Relaxed surfaces of Se3Y3Bi8Sc6CaK3Ni6 (P3m1)

Miller indices refer to the conventional cell with roughly a = 4.3 Å, c = 47.8 Å. A slab's termination, or an adsorbate's site, needn't be the most stable one. Unless it was free, the lattice is the bulk crystal's, which may come from another functional.

A (11-22) slab (40 Bi, 5 Ca, 15 K, 30 Ni, 30 Sc, 15 Se and 15 Y atoms), relaxed in r2SCAN+rVV10 with the first 56 atoms held:
150
Lattice="7.545 0 0 0 48.0049 0 0 0 26.3234" pbc="T T F"
Sc 0 4.811 11.144
Bi 2.515 6.583 11.305
Ca 1.258 30.061 11.258
Ni 0 7.472 11.386
Se 3.773 31.867 11.422
Sc 5.03 8.372 11.468
Bi 0 10.148 11.63
Y 6.288 33.431 11.565
Ni 5.03 11.038 11.711
Se 1.258 34.919 11.7
Sc 2.515 11.937 11.793
K 3.773 37.035 11.893
Bi 5.03 13.713 11.955
Ni 2.515 14.604 12.036
Sc 0 15.504 12.118
Bi 2.515 17.278 12.28
K 6.288 41.161 12.269
Ni 0 18.172 12.361
Sc 5.03 19.07 12.443
Bi 0 20.849 12.605
K 1.258 45.285 12.645
Ni 5.03 21.698 12.683
Sc 2.515 22.712 12.775
Se 3.773 47.418 12.839
Bi 5.03 24.354 12.925
Y 6.288 0.859 12.971
Bi 1.258 2.815 13.149
Y 0 26.26 13.098
Ni 6.288 3.707 13.23
Sc 3.773 4.613 13.313
Bi 2.515 28.028 13.259
Ca 5.03 29.863 13.427
Bi 6.288 6.385 13.474
Ni 3.773 7.274 13.555
Sc 1.258 8.174 13.637
Se 0 31.669 13.591
Y 2.515 33.234 13.734
Bi 3.773 9.95 13.799
Ni 1.258 10.841 13.88
Se 5.03 34.721 13.869
Sc 6.288 11.74 13.962
Bi 1.258 13.516 14.124
K 0 36.838 14.062
Ni 6.288 14.406 14.205
Sc 3.773 15.306 14.287
Bi 6.288 17.081 14.449
K 2.515 40.964 14.438
Ni 3.773 17.975 14.53
Sc 1.258 18.872 14.612
Bi 3.773 20.651 14.774
K 5.03 45.088 14.814
Ni 1.258 21.5 14.852
Sc 6.288 22.515 14.944
Se 0 47.22 15.008
Y 2.515 0.661 15.14
Bi 1.258 24.157 15.094
K 6.257 42.047 7.522
Bi 2.67 17.784 7.77
K 1.587 46.26 7.86
Sc 0.326 16.022 8.127
Bi 0.126 21.33 8.064
Ni 0.092 18.613 8.225
Sc 5.152 19.549 8.232
Bi 5.087 24.755 8.26
Ni 5.122 22.113 8.537
Se 4.119 47.994 8.527
Bi 1.362 3.354 8.605
Sc 2.668 23.056 8.583
Bi 2.47 28.499 8.583
Bi 6.378 6.907 8.909
Y 0.048 26.638 8.861
Y 6.429 1.44 8.97
Ni 6.365 4.22 9.104
Sc 3.886 5.102 9.084
Bi 3.841 10.407 9.239
Ca 5.022 30.26 9.222
Ni 3.85 7.716 9.403
Sc 1.347 8.612 9.411
Se 0.004 32.09 9.431
K 7.214 36.994 9.425
Se 4.756 34.961 9.591
Ni 1.321 11.206 9.711
Sc 6.262 12.197 9.676
Bi 1.321 13.834 9.691
Y 2.435 33.489 9.763
K 2.452 41.379 9.845
Ni 6.329 14.816 9.878
Sc 3.747 15.693 9.857
Bi 6.247 17.456 10.131
Ni 3.8 18.375 10.199
Sc 1.255 19.272 10.245
K 5.103 45.589 10.38
Bi 3.773 21.016 10.482
Ni 1.296 21.912 10.516
Sc 6.287 22.915 10.572
Y 2.592 1.087 10.67
Bi 1.267 24.566 10.725
Y 3.743 26.484 10.738
Se 0.122 47.607 10.682
Bi 5.013 3.07 11.039
Ni 2.535 3.93 11.048
Bi 6.283 28.21 11.058
Bi 4.986 2.684 15.263
Ni 2.514 3.532 15.414
Sc 7.534 4.421 15.532
Y 3.733 26.024 15.451
Bi 6.256 27.777 15.463
Bi 2.485 6.182 15.618
Se 3.777 31.324 15.561
Ni 0.017 7.1 15.742
Ca 1.263 29.508 15.703
Sc 5.016 7.971 15.854
Bi 7.529 9.741 15.936
Y 6.193 33.007 15.87
Se 1.116 34.617 15.94
Ni 5.055 10.675 16.05
Sc 2.533 11.539 16.177
Bi 4.986 13.393 16.313
K 3.709 36.608 16.308
Ni 2.487 14.222 16.379
Sc 0.132 15.136 16.458
Ni 0.104 17.865 16.531
Sc 5.143 18.742 16.678
Bi 2.635 16.931 16.812
Ni 5.128 21.359 16.847
Y 6.336 0.705 17.023
Sc 2.645 22.301 16.972
K 6.414 40.543 17.032
Se 4.041 47.165 17.078
Bi 0.123 20.497 17.156
Y 0.04 25.829 17.331
Ni 6.324 3.463 17.395
Y 2.367 32.715 17.447
K 1.457 45.503 17.525
Sc 3.849 4.328 17.556
Bi 5.08 23.896 17.584
Ca 4.988 29.478 17.622
Bi 1.331 2.482 17.691
Ni 3.817 6.959 17.72
Se 7.506 31.322 17.726
Sc 1.342 7.87 17.869
Ni 1.325 10.518 18.045
Bi 2.488 27.569 17.997
Bi 6.362 6.076 18.071
Se 4.651 34.081 18.091
Sc 6.339 11.406 18.161
Bi 3.855 9.589 18.372
Ni 6.473 13.834 18.362
Bi 1.37 13.134 18.621
K 7.207 35.822 18.708

A (11-23) slab (40 Bi, 5 Ca, 15 K, 30 Ni, 30 Sc, 15 Se and 15 Y atoms), relaxed in r2SCAN+rVV10 with the first 56 atoms held:
150
Lattice="7.545 0 0 3.7725 48.2513 0 0 0 26.2494" pbc="T T F"
Ni 3.773 17.588 11.155
Se 5.03 34.347 11.247
Bi 5.03 2.211 11.251
Sc 8.803 18.481 11.277
Ni 2.515 3.098 11.373
Sc 7.545 4 11.496
Bi 3.773 20.251 11.519
K 7.545 36.453 11.535
Ni 8.803 21.096 11.634
Bi 2.515 5.763 11.737
Sc 6.288 22.105 11.772
Ni 7.545 6.647 11.858
Sc 5.03 7.543 11.98
Bi 8.803 23.738 11.995
K 10.06 40.558 12.096
Bi 7.545 9.31 12.222
Ni 5.03 10.195 12.343
Y 3.773 25.634 12.255
Sc 2.515 11.09 12.465
Bi 6.288 27.394 12.495
Bi 5.03 12.857 12.706
Ca 8.803 29.219 12.745
K 5.03 44.661 12.657
Ni 2.515 13.743 12.828
Sc 7.545 14.638 12.95
Se 7.545 46.782 12.947
Se 3.773 31.016 12.99
Y 10.06 48.221 13.143
Bi 2.515 16.403 13.191
Y 6.288 32.572 13.203
Ni 7.545 17.293 13.313
Bi 1.258 1.916 13.409
Sc 5.03 18.186 13.435
Se 8.803 34.053 13.405
Ni 6.288 2.803 13.531
Sc 3.773 3.705 13.654
Bi 7.545 19.956 13.677
K 3.773 36.158 13.693
Ni 5.03 20.801 13.792
Bi 6.288 5.468 13.895
Sc 2.515 21.81 13.93
Ni 3.773 6.352 14.016
Sc 1.258 7.248 14.138
Bi 5.03 23.443 14.153
K 6.288 40.263 14.254
Bi 3.773 9.015 14.38
Y 7.545 25.339 14.413
Ni 1.258 9.9 14.501
Sc 6.288 10.795 14.623
Bi 2.515 27.099 14.653
K 8.803 44.366 14.815
Bi 1.258 12.562 14.864
Ca 5.03 28.924 14.903
Ni 6.288 13.448 14.986
Sc 3.773 14.343 15.108
Se 3.773 46.487 15.105
K 10.015 41.625 7.389
Bi 7.678 10.127 7.792
Bi 6.561 28.092 7.796
K 5.374 45.772 7.941
Y 4.208 26.408 8.085
Ni 5.215 10.93 8.22
Bi 5.133 13.612 8.171
Sc 2.653 11.73 8.32
Ca 8.96 29.938 8.618
Ni 2.593 14.375 8.714
Bi 2.617 17.097 8.653
Se 7.887 47.51 8.664
Sc 7.666 15.277 8.766
Bi 1.357 2.631 8.895
Se 3.856 31.591 8.86
Y 6.442 0.679 9.132
Bi 7.639 20.598 9.149
Se 8.566 34.396 9.146
K 3.479 36.452 9.051
Ni 7.624 17.892 9.192
Sc 5.128 18.783 9.234
Ni 6.368 3.463 9.411
Sc 3.854 4.342 9.447
Bi 6.327 6.142 9.368
Y 6.289 32.9 9.386
Bi 5.038 23.969 9.538
Ni 5.12 21.355 9.645
K 6.217 40.864 9.679
Sc 1.209 7.919 9.793
Sc 2.527 22.287 9.765
Ni 3.833 6.921 9.869
Bi 3.824 9.542 9.976
Y 7.449 25.994 10.118
Ni 1.316 10.507 10.205
Bi 2.516 27.617 10.212
Sc 6.285 11.401 10.265
K 8.876 45.043 10.427
Ca 5.077 29.452 10.498
Bi 1.24 13.137 10.585
Ni 6.307 14.08 10.65
Sc 3.756 14.926 10.756
Se 3.892 47.049 10.802
Y 2.589 0.275 10.855
Se 7.62 31.13 10.974
Bi 6.266 16.68 11.06
Y 10.062 32.857 11.072
Se 7.578 30.611 14.93
Bi 6.263 16.088 15.325
Y 9.98 32.275 15.327
Y 6.296 47.917 15.403
Bi 4.973 1.698 15.519
Ni 3.795 17.012 15.479
Se 4.894 33.888 15.473
Sc 8.793 17.867 15.63
Ni 2.492 2.52 15.712
Bi 3.754 19.644 15.797
Sc 7.525 3.411 15.857
Ni 8.826 20.537 15.928
K 7.497 35.838 15.915
Bi 2.497 5.168 15.973
Sc 6.317 21.517 16.145
Ni 7.568 6.092 16.191
Sc 5.095 6.99 16.312
Bi 8.789 23.218 16.406
Ni 5.087 9.7 16.527
Y 3.971 24.942 16.595
Bi 7.615 8.82 16.707
Sc 2.69 10.591 16.698
K 10.177 39.761 16.83
Ca 8.827 28.704 16.884
Y 6.164 31.916 16.868
Ni 2.617 13.233 16.975
Bi 6.365 26.831 17.02
Se 3.76 30.521 17.109
Sc 7.662 14.137 17.155
Se 7.808 46.315 17.217
Y 10.091 47.882 17.19
Bi 5.153 12.319 17.255
K 5.238 44.526 17.449
Ni 7.611 16.754 17.451
Sc 5.101 17.67 17.643
Se 8.437 33.251 17.596
Ni 6.286 2.366 17.689
Bi 2.615 15.839 17.74
Sc 3.772 3.218 17.9
Ni 5.077 20.27 17.929
Bi 1.291 1.403 17.958
Ni 3.786 5.731 18.124
Sc 2.466 21.195 18.096
Bi 7.608 19.351 18.175
Sc 1.266 6.585 18.264
K 3.464 34.911 18.306
Bi 6.303 4.961 18.473
Bi 4.912 22.742 18.627

A (01-15) slab (24 Bi, 3 Ca, 9 K, 18 Ni, 18 Sc, 9 Se and 9 Y atoms), relaxed in r2SCAN+rVV10 with the first 30 atoms held:
90
Lattice="4.3561 0 0 -2.1781 51.3935 0 0 0 25.6961" pbc="T T F"
Bi 0 8.364 11.289
Sc 0 21.874 11.366
Se 0 35.489 11.402
Sc 2.178 10.497 11.8
Ni 2.178 17.241 11.842
Bi 2.178 23.997 11.88
Y 2.178 37.412 11.995
Ni 0 5.862 12.276
Bi 0 12.617 12.315
K 2.178 50.33 12.305
Sc 0 26.199 12.363
Se 0 39.263 12.616
Se 2.178 1.39 12.689
K 0 46.017 12.655
Sc 2.178 14.75 12.825
Ni 2.178 21.497 12.867
Bi 2.178 28.195 12.928
K 2.178 41.701 13.006
Y 0 3.202 13.326
Ni 0 10.117 13.301
Bi 0 16.871 13.34
Y 0 30.436 13.395
Bi 2.178 5.491 13.775
Sc 2.178 19.005 13.85
Ni 2.178 25.713 13.907
Bi 2.178 32.55 13.913
Sc 0 7.632 14.282
Ni 0 14.372 14.326
Bi 0 21.124 14.366
Ca 0 34.725 14.407
Bi 2.178 7.024 7.725
Sc 2.178 20.515 8.092
Se 2.178 34.561 8.093
Bi 0 22.568 8.27
Sc 0 9.141 8.362
K 0 49.39 8.39
Ni 0 15.759 8.528
Bi 2.178 11.251 8.7
Y 0 36.121 8.73
Ni 2.178 4.698 8.939
Sc 2.178 24.617 8.917
K 2.178 44.805 8.869
Se 0 0.176 9.211
Bi 0 26.681 9.183
Se 2.178 38.114 9.244
Sc 0 13.259 9.336
Ni 0 20.059 9.368
K 0 40.405 9.443
Ni 2.178 8.757 9.809
Bi 2.178 15.462 9.757
Y 2.178 1.868 9.927
Y 2.178 28.839 9.942
Bi 0 4.132 10.182
Bi 0 30.968 10.227
Sc 0 17.625 10.283
Ni 0 24.298 10.408
Sc 2.178 6.267 10.732
Ca 2.178 33.195 10.684
Ni 2.178 12.987 10.823
Bi 2.178 19.714 10.907
Bi 2.178 9.735 14.721
Se 2.178 36.787 14.783
Sc 2.178 23.271 14.913
Ni 0 18.662 15.347
Y 0 38.732 15.324
Sc 0 11.863 15.354
Bi 0 25.341 15.442
Ni 2.178 7.289 15.797
Sc 2.178 27.696 15.8
K 2.178 0.463 15.925
Bi 2.178 13.94 15.944
Se 0 2.875 16.242
Se 2.178 40.325 16.177
Sc 0 16.206 16.275
Ni 0 22.832 16.39
K 2.178 47.33 16.453
Y 2.178 4.692 16.686
Ni 2.178 11.391 16.682
Bi 0 29.758 16.67
Y 2.178 31.983 16.885
K 0 42.65 16.873
Bi 2.178 18.407 16.969
Ni 0 27.277 17.066
Sc 0 20.483 17.383
Bi 0 6.97 17.46
Ni 2.178 15.924 17.538
Sc 2.178 9.088 17.599
Ca 2.178 36.113 17.613
Bi 0 34.02 17.739
Bi 2.178 22.512 17.865
